Relaxed structures: MgCu2TiO4

In MgCu2TiO4, every Ti atom was replaced by V, Zr or Hf. Each began in the structure of MgCu2TiO4, and the atoms and the lattice relaxed within its symmetry.

MgCu2HfO4 (P-6m2), held on the lattice of MgCu2TiO4, relaxed in PBE (VASP):
{"group": "P-6m2", "cell": {"a": 3.536, "c": 8.577}, "sites": [["Cu", "2h", "1/3", "2/3", 0.2359], ["Hf", "1b", 0, 0, 0.5], ["Mg", "1a", 0, 0, 0], ["O", "1c", "1/3", "2/3", 0], ["O", "1d", "1/3", "2/3", 0.5], ["O", "2g", 0, 0, 0.2592]]}
